Relaxed point defects in C4H4O3N2 (P212121)

Each is one defect in a periodic cell, named by the atoms that it adds and removes. Nearby atoms may have rearranged, and its site needn't be the most stable one. Unless it was free, the lattice is the bulk crystal's, which may come from another functional.

C in place of one N atom (C33H32N15O24, charge -1), loosely relaxed in r2SCAN+rVV10:
104
Lattice="4.7802 -7.0091 0 -4.7802 -7.0091 0 0 0 -14.4794" pbc="T T T"
H -1.26 -9.373 -14.22
O 1.006 -4.093 -14.17
H -1.317 -2.365 -14.233
O 0.993 -11.175 -14.095
C 0.172 -11.535 -13.269
C 0.208 -4.492 -13.341
C -1.214 -2.44 -13.151
C -1.185 -9.437 -13.135
N -0.869 -10.806 -12.764
H -0.4 -8.769 -12.772
O 0.954 -6.789 -12.845
N -0.847 -3.805 -12.808
H -0.443 -1.751 -12.799
H -2.133 -9.165 -12.673
H 2.625 -9.21 -12.659
O -3.946 -6.833 -12.709
C 0.182 -5.873 -12.655
C 0.082 -12.9 -12.556
C -1.626 -11.584 -11.887
C -1.556 -4.617 -11.923
N -0.894 -5.82 -11.814
N 3.769 -5.799 -11.737
O 2.102 -4.242 -11.366
H -1.296 -6.584 -11.251
O -2.59 -4.327 -11.348
H 3.316 -6.57 -11.161
H 1.362 -10.014 -10.415
O 2.662 -7.789 -10.402
O -2.266 -7.732 -10.434
H 1.289 -3.023 -10.392
N 0.916 -9.226 -9.954
N 0.863 -2.239 -9.889
C -3.27 -8.032 -9.806
C 1.581 -7.987 -9.788
C -0.168 -9.285 -9.124
O -0.929 -10.238 -9.005
H -2.629 -5.65 -9.002
C -0.217 -2.29 -9.046
H 0.432 -12.173 -8.908
N -3.972 -7.228 -8.921
C 0.854 -7.165 -8.897
H 2.195 -5.5 -8.919
O -0.986 -3.212 -8.875
H 0.49 -5.049 -8.844
C -3.594 -5.872 -8.552
C 1.226 -5.786 -8.504
C -0.226 -7.912 -8.414
C -0.237 -0.915 -8.359
O -1.132 -7.623 -7.591
O 3.776 -7.535 -7.5
H -3.513 -5.815 -7.468
H 1.285 -5.695 -7.417
H -1.112 -11.663 -7.122
H -1.04 -4.708 -7.07
O 1.393 -2.885 -6.952
O 1.393 -10.029 -6.86
C -2.534 -9.496 -6.188
C 2.23 -9.6 -6.099
C -1.17 -11.6 -6.038
C -1.112 -4.643 -5.987
N -1.477 -10.226 -5.667
H 2.828 -5.262 -5.671
H -0.213 -11.87 -5.595
H -1.885 -5.326 -5.628
N -1.451 -3.276 -5.609
C -2.469 -8.14 -5.469
O 1.476 -7.316 -5.462
O -3.255 -7.217 -5.54
H -0.153 -4.897 -5.539
C 2.273 -8.225 -5.393
C -0.766 -9.469 -4.761
C -0.73 -2.484 -4.74
N 3.397 -8.29 -4.607
N -1.381 -8.246 -4.639
O 0.308 -2.779 -4.155
O 0.234 -9.811 -4.133
H -0.958 -7.492 -4.091
H 3.812 -7.521 -4.071
H 0.992 -11.009 -3.23
H 1.028 -3.989 -3.229
O -0.253 -13.293 -3.112
O -0.251 -6.259 -3.097
N 1.416 -11.764 -2.665
N 1.438 -4.748 -2.661
C -4 -5.97 -2.539
C 0.79 -5.956 -2.533
H 0.221 -8.369 -1.755
C -2.27 -4.673 -1.848
C 2.534 -4.676 -1.844
O -1.471 -10.761 -1.713
H 1.948 -8.8 -1.658
N -3.274 -6.753 -1.654
N 1.515 -6.751 -1.657
O -1.497 -3.746 -1.723
H 0.218 -1.369 -1.728
H -2.834 -8.8 -1.623
C -3.61 -8.117 -1.271
C 1.175 -8.119 -1.294
C -2.215 -6.043 -1.14
C 2.581 -6.05 -1.145
O -1.396 -6.43 -0.332
O 3.406 -6.446 -0.347
H -3.688 -8.168 -0.186
H 1.1 -8.186 -0.21

H in place of one C atom (C31H33N16O24, charge +1), loosely relaxed in r2SCAN+rVV10:
104
Lattice="4.7802 -7.0091 0 -4.7802 -7.0091 0 0 0 -14.4794" pbc="T T T"
H -1.469 -9.373 -14.181
O 0.97 -4.012 -14.202
O 1.063 -11.12 -14.124
H -1.158 -2.187 -14.121
C 0.24 -11.498 -13.303
C 0.207 -4.425 -13.345
C -1.143 -9.415 -13.142
H -0.264 -8.781 -12.998
C -1.177 -2.353 -13.045
O 0.92 -6.753 -12.934
N -0.807 -10.787 -12.797
O -3.85 -6.799 -12.793
N -0.832 -3.738 -12.773
H 2.608 -9.161 -12.654
C 0.167 -5.829 -12.707
C 0.163 -12.882 -12.635
H -0.448 -1.692 -12.57
H -1.944 -9.083 -12.482
C -1.557 -11.59 -11.932
C -1.54 -4.569 -11.906
N -0.894 -5.786 -11.842
N 3.85 -5.802 -11.814
O 2.18 -4.264 -11.386
H -1.307 -6.566 -11.313
H 3.42 -6.563 -11.268
O -2.572 -4.289 -11.317
H 1.366 -10.041 -10.424
O -2.166 -7.725 -10.357
H 1.377 -3.017 -10.42
O 2.605 -7.745 -10.347
N 0.929 -9.269 -9.905
N 0.955 -2.249 -9.886
C 1.57 -8.057 -9.774
C -3.191 -8.039 -9.769
C -0.171 -9.348 -9.089
C -0.14 -2.327 -9.064
O -0.951 -10.269 -8.97
H 2.142 -5.653 -9
H -2.636 -5.62 -8.997
N -3.914 -7.252 -8.883
N 0.844 -7.269 -8.892
H 0.412 -5.22 -8.917
O -0.917 -3.249 -8.932
H 0.416 -12.218 -8.831
C -3.571 -5.888 -8.509
C 1.184 -5.897 -8.543
C -0.222 -7.976 -8.384
C -0.188 -0.954 -8.365
O -1.034 -7.593 -7.564
O 3.789 -7.577 -7.537
H 1.255 -5.817 -7.46
H -3.46 -5.84 -7.427
H -1.075 -4.659 -7.112
H -1.123 -11.606 -7.024
O 1.361 -9.988 -6.985
O 1.416 -2.865 -6.826
C 2.172 -9.556 -6.196
C -2.543 -9.485 -6.027
C -1.147 -4.591 -6.029
C -1.143 -11.569 -5.936
H -1.904 -5.289 -5.662
N -1.522 -3.227 -5.676
O 1.378 -7.277 -5.618
H 2.876 -5.248 -5.556
H -0.184 -4.817 -5.575
H -0.165 -11.834 -5.538
N -1.469 -10.207 -5.53
C 2.17 -8.183 -5.495
O -3.264 -7.202 -5.378
C -2.478 -8.122 -5.309
C -0.862 -2.436 -4.763
C -0.739 -9.433 -4.655
N 3.238 -8.253 -4.631
N -1.362 -8.217 -4.511
O 0.307 -9.748 -4.076
H 3.657 -7.47 -4.125
O 0.134 -2.724 -4.103
H -0.952 -7.45 -3.962
H 1.045 -3.891 -3.319
H 0.82 -10.962 -3.246
O -0.308 -13.331 -3.112
O -0.378 -6.051 -3.033
N 1.42 -4.636 -2.711
N 1.27 -11.709 -2.638
C -4.087 -6 -2.518
C 0.691 -5.781 -2.497
H 2.804 -9.826 -2.152
C 2.527 -4.585 -1.906
H 0.393 -1.465 -1.878
O -1.421 -10.716 -1.833
C -2.485 -4.609 -1.838
O -1.699 -3.606 -1.654
H 0.497 -9.072 -1.605
N -3.316 -6.722 -1.644
N 1.378 -6.555 -1.583
H -2.653 -8.697 -1.549
C -3.543 -8.117 -1.29
H 0.985 -7.398 -1.176
C -2.296 -5.949 -1.135
C 2.516 -5.921 -1.131
H 0.707 -9.279 -0.909
O 3.353 -6.333 -0.36
O -1.438 -6.266 -0.348
H -3.746 -8.184 -0.222

H in place of one C atom (C31H33N16O24, charge +3), loosely relaxed in r2SCAN+rVV10:
104
Lattice="4.7802 -7.0091 0 -4.7802 -7.0091 0 0 0 -14.4794" pbc="T T T"
H 0.837 -1.591 -14.372
O 1.007 -11.262 -14.278
H -1.613 -2.544 -14.312
C -3.406 -7.664 -14.21
O 0.94 -3.941 -14.129
H -0.884 -9.183 -14.009
H -2.41 -7.806 -13.81
C 0.214 -11.63 -13.438
C 0.16 -4.412 -13.313
C -1.499 -2.541 -13.226
O -4.171 -7.117 -13.007
C -0.781 -9.417 -12.948
H -0.835 -1.743 -12.901
C -0.004 -13.025 -12.832
N -0.703 -10.854 -12.789
O 1.064 -6.666 -12.849
N -0.961 -3.821 -12.804
H 2.313 -9.414 -12.749
C 0.23 -5.806 -12.657
H 0.132 -8.951 -12.567
H -1.632 -9.07 -12.361
C -1.491 -11.606 -11.938
N 3.808 -5.913 -11.947
C -1.632 -4.697 -11.95
N -0.868 -5.84 -11.833
H 3.346 -6.667 -11.385
O -2.722 -4.497 -11.43
H -1.212 -6.619 -11.255
O 2.323 -4.247 -11.304
H 1.408 -10.097 -10.417
O -2.215 -7.789 -10.437
O 2.615 -7.758 -10.408
H 1.288 -3.052 -10.445
N 0.985 -9.312 -9.906
N 0.868 -2.268 -9.941
C -3.231 -8.081 -9.82
C 1.593 -8.077 -9.813
C -0.124 -9.394 -9.109
H 2.106 -5.634 -9.055
C -0.214 -2.327 -9.109
O -0.907 -10.309 -8.979
H -2.579 -5.694 -9.035
H 0.36 -5.25 -8.951
O -1.011 -3.227 -8.972
H 0.476 -12.237 -8.929
N -3.909 -7.284 -8.906
N 0.853 -7.286 -8.946
C -3.536 -5.915 -8.564
C 1.158 -5.904 -8.59
C -0.191 -8 -8.414
C -0.207 -0.943 -8.386
O -1.011 -7.623 -7.6
O 3.777 -7.55 -7.564
H -3.45 -5.836 -7.482
H 1.233 -5.832 -7.505
H -1.192 -11.687 -7.208
O 1.375 -2.927 -7.068
H -1.205 -4.54 -7.004
O 1.363 -9.821 -6.853
C -2.592 -9.542 -6.268
C -1.173 -11.608 -6.124
C 2.183 -9.408 -6.065
C -1.198 -4.473 -5.916
H -0.167 -11.821 -5.763
N -1.513 -10.236 -5.758
H 2.877 -5.287 -5.689
O -3.396 -7.28 -5.589
C -2.595 -8.183 -5.493
O 1.447 -7.112 -5.464
H -1.945 -5.16 -5.504
H -0.208 -4.723 -5.536
N -1.521 -3.1 -5.54
C 2.241 -8.023 -5.384
C -0.869 -9.491 -4.8
C -0.789 -2.3 -4.696
N -1.543 -8.296 -4.631
N 3.378 -8.079 -4.605
H 3.868 -7.277 -4.219
O 0.112 -9.813 -4.127
H -1.121 -7.524 -4.101
O 0.249 -2.6 -4.093
H 0.909 -11.127 -3.639
O 0.587 -13.067 -3.364
H 0.613 -3.822 -3.296
O -0.418 -6.284 -3.185
N 1.19 -12.006 -3.105
N 1.065 -4.573 -2.673
C 0.564 -5.902 -2.597
H -2.185 -9.663 -2.261
O -1.868 -3.878 -2.167
C -2.541 -4.883 -2.132
H 0.402 -8.406 -1.964
C 2.115 -4.451 -1.916
O -1.893 -10.443 -1.751
N 1.413 -6.614 -1.777
H 2.157 -8.572 -1.746
C 1.269 -8.023 -1.426
H -4.211 -6.785 -1.44
C 2.419 -5.816 -1.302
C -2.34 -5.988 -1.077
N -3.382 -6.845 -0.858
O 3.387 -6.126 -0.638
O -1.293 -6.001 -0.452
H 1.136 -8.102 -0.347

H in place of one C atom (C31H33N16O24, charge -1), loosely relaxed in r2SCAN+rVV10:
104
Lattice="4.7802 -7.0091 0 -4.7802 -7.0091 0 0 0 -14.4794" pbc="T T T"
O 1.079 -10.877 -14.342
H -1.069 -9.598 -14.319
O 1.016 -4.021 -14.271
H -1.237 -2.269 -14.283
C 0.522 -11.595 -13.482
C 0.269 -4.387 -13.386
C -0.977 -9.628 -13.235
O -3.907 -5.757 -13.157
C -1.131 -2.315 -13.201
H -0.217 -8.904 -12.924
H -0.363 -1.609 -12.87
N -0.607 -10.972 -12.806
H -1.928 -9.374 -12.775
O 0.98 -6.689 -12.828
N -0.761 -3.669 -12.822
H 2.703 -9.079 -12.724
C 0.237 -5.746 -12.662
H -0.114 -13.128 -11.965
C -1.397 -11.622 -11.874
C -1.458 -4.431 -11.893
N -0.816 -5.65 -11.786
O 2.282 -4.127 -11.486
N 3.862 -5.772 -11.398
H -1.253 -6.427 -11.282
O -2.443 -4.095 -11.262
H 3.188 -6.408 -10.985
H 1.519 -3.083 -10.525
H 1.177 -10.195 -10.382
O 2.525 -7.975 -10.352
O -2.156 -7.725 -10.433
N 1.031 -2.331 -9.974
C -3.171 -8.093 -9.856
N 0.789 -9.413 -9.839
C 1.489 -8.227 -9.766
H 2.154 -5.807 -9.064
H -2.716 -5.649 -9.09
C -0.059 -2.448 -9.148
H 0.318 -12.328 -8.99
C -0.287 -9.42 -9
N -3.924 -7.332 -8.965
O -0.789 -3.403 -8.983
N 0.802 -7.373 -8.901
H 0.446 -5.31 -8.949
O -1.084 -10.309 -8.791
C 1.2 -6.011 -8.583
C -3.65 -5.947 -8.616
C -0.174 -1.071 -8.458
C -0.277 -8.018 -8.365
O 3.774 -7.722 -7.645
O -1.076 -7.576 -7.56
H -3.568 -5.865 -7.533
H 1.3 -5.914 -7.503
H -1.126 -11.724 -6.986
H -1.114 -4.656 -7.028
O 1.37 -9.937 -6.892
O 1.324 -2.987 -6.877
C -2.631 -9.579 -6.09
C 2.184 -9.539 -6.083
C -1.206 -11.632 -5.904
C -1.199 -4.604 -5.943
N -1.553 -10.258 -5.572
O -3.353 -7.277 -5.563
H -1.979 -5.285 -5.596
N -1.539 -3.238 -5.566
O 1.458 -7.235 -5.535
H 2.8 -5.297 -5.531
H -0.25 -4.865 -5.481
H -0.254 -11.872 -5.435
C -2.572 -8.193 -5.416
C 2.236 -8.157 -5.398
C -0.826 -9.447 -4.711
C -0.811 -2.435 -4.699
N -1.477 -8.24 -4.597
N 3.332 -8.228 -4.583
O 0.223 -9.726 -4.149
O 0.229 -2.73 -4.129
H -1.07 -7.473 -4.039
H 3.759 -7.471 -4.028
H 0.961 -10.977 -3.215
H 0.913 -4.008 -3.247
O -0.198 -13.315 -3.101
O -0.346 -6.284 -3.118
N 1.411 -11.72 -2.672
N 1.347 -4.779 -2.725
C 0.704 -5.983 -2.557
C -3.976 -5.932 -2.496
O -1.527 -10.78 -1.884
C 2.467 -4.692 -1.938
C -2.286 -4.563 -1.838
O -1.495 -3.641 -1.82
H 0.134 -8.387 -1.71
N 1.43 -6.763 -1.686
H 1.864 -8.811 -1.635
N -3.25 -6.647 -1.565
H 0.264 -1.284 -1.546
H -2.779 -8.687 -1.425
C 1.097 -8.121 -1.279
C 2.523 -6.054 -1.211
C -3.563 -7.992 -1.114
C -2.2 -5.896 -1.077
O 3.349 -6.456 -0.428
O -1.35 -6.268 -0.295
H 1.045 -8.167 -0.195
H -3.635 -7.979 -0.027

H in place of one C atom (C31H33N16O24, charge -3), loosely relaxed in r2SCAN+rVV10:
104
Lattice="4.7802 -7.0091 0 -4.7802 -7.0091 0 0 0 -14.4794" pbc="T T T"
H -1.18 -9.366 -14.363
H -1.364 -2.402 -14.42
O 0.969 -11.18 -14.187
O 1.004 -4.041 -14.088
C 0.092 -11.606 -13.475
C 0.102 -4.484 -13.42
C -1.184 -9.462 -13.28
C -1.306 -2.4 -13.332
H -0.53 -1.712 -12.995
N -0.96 -10.853 -12.937
H -2.151 -9.154 -12.89
H 2.514 -9.133 -12.901
H -0.394 -8.834 -12.859
N -0.985 -3.757 -12.917
C -0.002 -12.947 -12.746
O -3.976 -6.848 -12.71
O 0.792 -6.781 -12.721
C 0.006 -5.856 -12.727
C 3.086 -4.583 -12.056
C -1.722 -4.526 -12.063
N 3.672 -5.817 -11.937
N -1.114 -5.749 -11.933
O -2.75 -4.207 -11.456
H 3.225 -6.572 -11.415
H -1.549 -6.515 -11.415
O 2.095 -4.233 -11.406
H 1.347 -10.081 -10.496
H 1.411 -3.062 -10.505
O -2.104 -7.803 -10.385
O 2.598 -7.81 -10.388
N 0.94 -9.332 -9.905
N 1 -2.305 -9.923
C -3.144 -8.099 -9.812
C 1.571 -8.115 -9.797
C -0.14 -9.408 -9.069
H -2.603 -5.657 -9.084
H 2.125 -5.683 -9.061
C -0.11 -2.363 -9.126
N -3.872 -7.294 -8.954
O -0.896 -3.28 -9.008
H 0.449 -12.263 -8.932
O -0.917 -10.331 -8.934
N 0.856 -7.318 -8.92
H 0.397 -5.276 -8.922
C -3.537 -5.924 -8.595
C 1.188 -5.944 -8.573
C -0.178 -0.975 -8.459
C -0.205 -8.024 -8.396
O 3.751 -7.556 -7.712
O -1.054 -7.612 -7.634
H -3.429 -5.858 -7.514
H 1.292 -5.875 -7.492
O 1.345 -9.926 -6.976
H -1.152 -4.725 -6.866
O 1.372 -2.976 -6.88
H -0.927 -11.722 -6.697
C 2.14 -9.496 -6.139
C -2.646 -9.549 -6.029
O 1.376 -7.202 -5.758
C -1.264 -4.533 -5.797
O -3.416 -7.235 -5.73
C -1.19 -11.57 -5.649
N -1.598 -3.14 -5.588
C 2.173 -8.098 -5.479
N -1.601 -10.19 -5.44
C -2.645 -8.125 -5.433
H -2.049 -5.16 -5.366
H 2.776 -5.237 -5.373
H -0.332 -4.747 -5.278
H -0.326 -11.76 -5.009
C -0.932 -2.252 -4.676
C -0.881 -9.297 -4.62
N -1.583 -8.106 -4.576
N 3.199 -8.068 -4.605
O 0.178 -9.538 -4.092
O 0.094 -2.587 -4.091
H -1.173 -7.31 -4.039
H 1.933 -10.661 -3.249
H 3.549 -7.06 -3.208
O -0.153 -6.317 -3.188
H 0.955 -3.981 -3.053
N -2.859 -4.612 -2.903
N 1.508 -4.775 -2.722
C 0.902 -6.036 -2.605
O 3.95 -6.627 -2.412
H -3.716 -6.454 -2.255
C 2.658 -4.698 -1.98
C -2.027 -4.711 -1.896
O -1.445 -10.703 -1.818
H 0.399 -8.45 -1.846
N 1.667 -6.811 -1.832
H 2.126 -8.859 -1.737
N -3.032 -6.889 -1.634
C 2.971 -6.135 -1.462
H -2.61 -8.94 -1.42
C 1.353 -8.154 -1.413
O -1.21 -3.861 -1.43
H 0.458 -1.473 -1.443
C -2.074 -6.085 -1.19
C -3.334 -8.191 -1.092
H 1.281 -8.177 -0.324
O -1.278 -6.421 -0.279
O 3.332 -6.283 -0.221
H -3.339 -8.154 -0.004

H in place of one C atom (C31H33N16O24, charge +2, atomic moments summing to 0.8 μB), loosely relaxed in r2SCAN+rVV10:
104
Lattice="4.7802 -7.0091 0 -4.7802 -7.0091 0 0 0 -14.4794" pbc="T T T"
H -1.439 -2.498 -14.339
O 0.992 -11.223 -14.221
H -3.539 -8.582 -14.116
O 0.982 -3.92 -14.098
H -1.091 -9.228 -14.002
C -3.234 -7.536 -14.045
H -2.24 -7.401 -13.63
C 0.205 -11.596 -13.379
C 0.187 -4.391 -13.299
C -1.447 -2.507 -13.247
C -0.873 -9.415 -12.949
H 2.316 -9.405 -12.879
O -4.161 -7.085 -12.928
O 1.024 -6.671 -12.855
C 0.011 -12.991 -12.753
N -0.93 -3.787 -12.797
H -0.836 -1.702 -12.845
N -0.736 -10.839 -12.738
H 0.054 -8.907 -12.672
C 0.213 -5.792 -12.651
H -1.676 -9.069 -12.298
C -1.623 -4.653 -11.953
C -1.524 -11.595 -11.894
N 3.809 -5.882 -11.885
N -0.887 -5.813 -11.831
O -2.717 -4.45 -11.446
H 3.348 -6.644 -11.312
O 2.259 -4.261 -11.297
H -1.248 -6.584 -11.243
H 1.429 -10.065 -10.461
O -2.231 -7.749 -10.469
O 2.637 -7.742 -10.445
H 1.298 -3.02 -10.448
N 0.996 -9.287 -9.954
N 0.867 -2.234 -9.96
C 1.611 -8.058 -9.844
C -3.243 -8.046 -9.836
C -0.116 -9.361 -9.152
O -0.892 -10.287 -9.051
C -0.214 -2.296 -9.115
N 0.879 -7.269 -8.979
H -2.576 -5.671 -9.033
H 2.149 -5.626 -9.027
O -1.004 -3.208 -8.996
H 0.488 -12.199 -8.899
N -3.916 -7.252 -8.928
H 0.408 -5.226 -8.936
C -3.53 -5.896 -8.561
C 1.193 -5.902 -8.586
C -0.179 -7.988 -8.456
C -0.218 -0.926 -8.404
O -0.994 -7.602 -7.645
O 3.76 -7.524 -7.591
H 1.255 -5.859 -7.499
H -3.43 -5.845 -7.478
H -1.228 -11.704 -7.272
O 1.338 -2.977 -7.099
H -1.194 -4.55 -7.009
O 1.407 -9.797 -6.862
C -2.621 -9.586 -6.303
C -1.176 -11.641 -6.188
C 2.228 -9.4 -6.066
H -0.153 -11.837 -5.868
C -1.167 -4.475 -5.922
N -1.54 -10.285 -5.795
O -3.369 -7.303 -5.679
H 2.912 -5.352 -5.745
C -2.598 -8.229 -5.569
H -0.169 -4.727 -5.565
N -1.474 -3.097 -5.555
H -1.906 -5.153 -5.484
C 2.28 -8.032 -5.353
O 1.486 -7.12 -5.419
C -0.872 -9.535 -4.855
N -1.535 -8.338 -4.701
C -0.758 -2.322 -4.679
N 3.41 -8.105 -4.567
O 0.113 -9.868 -4.194
H -1.101 -7.567 -4.19
H 3.87 -7.318 -4.108
O 0.267 -2.637 -4.059
H 0.697 -11.331 -3.703
H 0.611 -3.884 -3.314
O -0.361 -6.386 -3.192
N 0.923 -12.124 -3.049
O 0.067 -13.072 -2.932
N 1.07 -4.634 -2.687
C 0.603 -5.976 -2.602
O -1.996 -3.993 -2.485
H -2.233 -9.706 -2.311
C -2.716 -4.954 -2.261
H 0.499 -8.475 -2.033
C 2.109 -4.494 -1.917
O -1.926 -10.462 -1.767
N 1.448 -6.664 -1.754
H 2.241 -8.601 -1.741
C 1.327 -8.083 -1.443
H -4.192 -6.873 -1.338
C 2.413 -5.834 -1.245
C -2.393 -5.913 -1.106
N -3.349 -6.831 -0.763
O 3.323 -6.106 -0.492
O -1.323 -5.801 -0.529
H 1.148 -8.203 -0.374

H in place of one C atom (C31H33N16O24, charge -2, atomic moments summing to 0.7 μB), loosely relaxed in r2SCAN+rVV10:
104
Lattice="4.7802 -7.0091 0 -4.7802 -7.0091 0 0 0 -14.4794" pbc="T T T"
H -1.13 -9.346 -14.369
H -3.376 -8.298 -14.45
H -1.352 -2.377 -14.366
O 1.007 -11.165 -14.216
O 0.983 -4.087 -14.146
C 0.135 -11.586 -13.485
C 0.142 -4.499 -13.384
C -1.135 -9.446 -13.286
C -1.272 -2.418 -13.283
N -0.903 -10.837 -12.948
H -2.102 -9.149 -12.888
H -0.35 -8.815 -12.861
N -0.94 -3.778 -12.887
H -0.494 -1.73 -12.948
C 0.043 -12.938 -12.767
H 2.554 -9.161 -12.831
O -3.94 -6.845 -12.769
O 0.86 -6.792 -12.71
C 0.083 -5.864 -12.664
C -1.649 -11.587 -12.074
N 3.713 -5.817 -11.965
C -1.664 -4.552 -12.011
N -1.025 -5.759 -11.857
H 3.276 -6.566 -11.421
O -2.701 -4.235 -11.432
O 2.133 -4.221 -11.446
H -1.456 -6.524 -11.326
H 1.359 -10.067 -10.466
H 1.408 -3.056 -10.476
O -2.12 -7.792 -10.385
O 2.604 -7.782 -10.38
N 0.945 -9.31 -9.9
N 0.993 -2.3 -9.907
C -3.153 -8.091 -9.801
C 1.578 -8.092 -9.789
C -0.144 -9.389 -9.073
H -2.623 -5.645 -9.067
C -0.121 -2.364 -9.113
H 2.122 -5.661 -9.046
O -0.907 -3.281 -9
H 0.425 -12.264 -8.907
O -0.92 -10.313 -8.945
N -3.88 -7.293 -8.938
N 0.856 -7.301 -8.912
H 0.39 -5.26 -8.902
C -3.554 -5.92 -8.577
C 1.185 -5.927 -8.56
C -0.206 -8.009 -8.392
C -0.182 -0.978 -8.437
O 3.755 -7.566 -7.677
O -1.053 -7.602 -7.625
H -3.442 -5.857 -7.495
H 1.289 -5.863 -7.477
O 1.339 -9.916 -6.972
H -1.141 -4.672 -6.908
O 1.354 -2.934 -6.854
H -0.943 -11.687 -6.778
C 2.128 -9.49 -6.131
C -2.639 -9.524 -6.021
C -1.261 -4.526 -5.834
C -1.215 -11.574 -5.728
O 1.364 -7.202 -5.704
O -3.37 -7.207 -5.628
N -1.615 -3.146 -5.571
N -1.588 -10.193 -5.462
C 2.166 -8.1 -5.453
H -2.044 -5.186 -5.452
H 2.728 -5.227 -5.488
C -2.601 -8.115 -5.393
H -0.328 -4.751 -5.32
H -0.364 -11.822 -5.093
C -0.955 -2.27 -4.657
C -0.85 -9.331 -4.639
N -1.515 -8.124 -4.562
N 3.196 -8.078 -4.581
O 0.21 -9.598 -4.112
O 0.064 -2.607 -4.052
H -1.087 -7.339 -4.028
H 3.605 -7.03 -3.339
H 0.961 -3.939 -3.16
O -0.22 -6.244 -3.11
H 1.328 -10.699 -2.942
N -3.016 -4.627 -2.86
N 1.486 -4.719 -2.752
O 4.001 -6.514 -2.576
C 0.893 -5.982 -2.623
H -3.891 -6.597 -2.156
C 2.676 -4.643 -2.084
O -1.401 -10.654 -1.982
H 0.44 -8.398 -1.858
N 1.722 -6.771 -1.936
H 2.17 -8.804 -1.762
C -2.188 -4.808 -1.809
N -3.135 -6.975 -1.566
C 3.024 -6.071 -1.578
O -1.351 -3.939 -1.535
H -2.627 -9.005 -1.423
C 1.402 -8.089 -1.45
H 0.421 -1.611 -1.418
C -3.382 -8.304 -1.057
C -2.18 -6.172 -1.125
H 1.348 -8.071 -0.358
O 3.419 -6.233 -0.358
O -1.333 -6.449 -0.259

H in place of one O atom (C32H33N16O23, charge +1), loosely relaxed in r2SCAN+rVV10:
104
Lattice="4.7802 -7.0091 0 -4.7802 -7.0091 0 0 0 -14.4794" pbc="T T T"
H -1.2 -2.299 -14.368
H 0.625 -11.24 -14.196
H -1.357 -9.332 -14.232
O 1.108 -4.148 -14.049
C -0.017 -11.571 -13.389
C 0.204 -4.505 -13.317
C -1.147 -2.383 -13.284
C -1.28 -9.451 -13.152
N -0.938 -10.842 -12.858
N -0.884 -3.768 -12.919
H -0.346 -1.748 -12.9
H 2.691 -9.096 -12.822
O -3.943 -6.775 -12.829
C 0.039 -12.893 -12.661
H -2.227 -9.225 -12.667
H -0.492 -8.807 -12.746
O 0.818 -6.806 -12.63
C 0.055 -5.862 -12.588
C -1.716 -4.533 -12.112
N -1.113 -5.744 -11.874
C 3.128 -4.635 -11.846
N 3.789 -5.807 -11.747
O -2.82 -4.184 -11.698
H -1.566 -6.482 -11.304
O 2.137 -4.253 -11.278
H 3.407 -6.584 -11.16
H 1.361 -10.023 -10.477
O -2.217 -7.713 -10.37
O 2.65 -7.764 -10.35
H 1.322 -2.996 -10.348
N 0.968 -9.271 -9.907
C 1.612 -8.063 -9.766
N 0.907 -2.218 -9.839
C -3.227 -8.015 -9.742
C -0.143 -9.346 -9.107
O -0.936 -10.261 -9.025
C -0.178 -2.285 -9.004
N 0.897 -7.279 -8.882
H 2.2 -5.66 -8.914
H -2.597 -5.624 -8.936
H 0.466 -5.229 -8.853
O -0.962 -3.201 -8.882
H 0.455 -12.171 -8.845
N -3.919 -7.222 -8.846
C -3.561 -5.857 -8.486
C 1.233 -5.917 -8.487
C -0.183 -7.983 -8.385
C -0.203 -0.909 -8.307
O -1.004 -7.587 -7.585
O 3.772 -7.509 -7.498
H 1.283 -5.874 -7.401
H -3.486 -5.789 -7.402
H -1.092 -4.701 -7.061
H -1.109 -11.664 -7.043
O 1.374 -9.973 -6.93
O 1.407 -2.902 -6.9
C 2.193 -9.582 -6.123
C -2.558 -9.528 -6.086
C -1.172 -11.613 -5.957
C -1.165 -4.637 -5.977
N -1.498 -10.246 -5.573
H -1.934 -5.326 -5.618
H 2.834 -5.286 -5.598
N -1.515 -3.272 -5.61
H -0.212 -11.876 -5.517
O 1.457 -7.295 -5.525
O -3.282 -7.235 -5.483
H -0.206 -4.881 -5.522
C -2.504 -8.16 -5.375
C 2.239 -8.215 -5.409
C -0.77 -9.466 -4.69
C -0.799 -2.491 -4.717
N 3.334 -8.291 -4.588
N -1.398 -8.244 -4.566
O 0.254 -9.787 -4.098
H -0.958 -7.476 -4.054
H 3.757 -7.52 -4.063
O 0.228 -2.802 -4.125
H 1.034 -11.006 -3.237
H 1.127 -3.913 -3.194
O -0.244 -13.278 -3.13
O -0.13 -6.197 -3.095
N 1.452 -11.776 -2.683
C -3.971 -5.987 -2.587
N 1.544 -4.667 -2.625
C 0.894 -5.882 -2.517
C -2.239 -4.714 -1.857
H 0.262 -1.416 -1.869
H 0.309 -8.277 -1.75
C 2.629 -4.611 -1.799
H -2.79 -8.846 -1.734
N -3.226 -6.805 -1.738
O -1.363 -10.711 -1.626
H 2.03 -8.735 -1.633
N 1.62 -6.682 -1.629
O -1.499 -3.775 -1.641
C -3.576 -8.172 -1.385
C 1.261 -8.045 -1.274
C -2.176 -6.11 -1.199
C 2.666 -5.985 -1.111
O -1.381 -6.496 -0.361
H -3.672 -8.243 -0.302
O 3.484 -6.366 -0.287
H 1.167 -8.103 -0.188
